BaSrCdSb2 (Cmc21)

BaSrCdSb2 was built from BaSrZnP2 (Cmc21; itself a constructed crystal) by replacing Zn by Hg, then replacing P by Sb, then replacing Hg by Cd.

Method
We optimised the atoms and lattice with plane-wave r2SCAN in our DFT code, keeping the symmetry. For comparison we relaxed it with the hybrid HSE06 (our DFT code), PBEsol (our DFT code) and the machine-learned potential MACE-MPA-0.

Computing times, on virtual CPUs of a shared AMD EPYC server
Method | k-points | One run
r2SCAN (our DFT code) | 7×5×7 | 2.3 min on 2 CPUs
PBEsol (our DFT code) | 7×5×7 | 2.6 min on 1 CPU
GLLB-SC (GPAW) | 7×5×7 | not given
HISS (our DFT code) | 7×5×7 | 76 s on 16 CPUs
HSE06 (our DFT code) | 7×5×7 | 76 s on 16 CPUs
MACE-MPA-0 | n/a | under 1 s on 1 CPU
One run is the wall time to compute the 10-atom cell from scratch, at fixed geometry with those k-points, plus any analysis of its bands, orbitals and charges, which differs between methods.

Spin-orbit coupling is left out of the properties listed below, though the crystal holds Sb.

Structure
The crystal is orthorhombic (Cmc21). Its primitive cell in fractional coordinates:
a, b, c = 4.85, 7.897, 9.654 Å; α, β, γ = 90°, 75.45°, 90°
Sb 0.1665 0.0735 0.667
Sb 0.8335 0.5735 0.333
Sb 0.4382 0.0448 0.1236
Sb 0.5618 0.5448 0.8764
Cd 0.4078 0.6708 0.1844
Cd 0.5922 0.1708 0.8156
Sr 0.0241 0.8304 0.9518
Sr 0.9759 0.3304 0.0482
Ba 0.202 0.5158 0.5961
Ba 0.798 0.0158 0.4039

Ba has 5 Sb at 3.48 to 3.58 Å.

Properties
Property | r2SCAN | HSE06 | PBEsol | MACE-MPA-0
Band gap (eV) | 0.85 | 1.03 | 0.42 | n/a
Formation energy (eV/atom) | −1.086 | −1.036 | −0.902 | −0.872
Volume per atom (Å³) | 35.79 | 35.71 | 34.12 | 35.72
Bulk modulus (GPa) | n/a | n/a | 34 | 30
Harmonic-mean electron mass (m_e) | 0.283 | 0.268 | 0.253 | n/a
Harmonic-mean hole mass (m_e) | 0.26 | 0.25 | 0.21 | n/a

In r2SCAN the gap is indirect; the valence edge is mainly Sb p. r2SCAN+D4 in our DFT code has no result, as its dispersion term jumps near this geometry. LMBJ in the program VASP has no result, as it failed a test of convergence.

Stability
At 0 K, r2SCAN finds no imaginary vibration at the zone centre.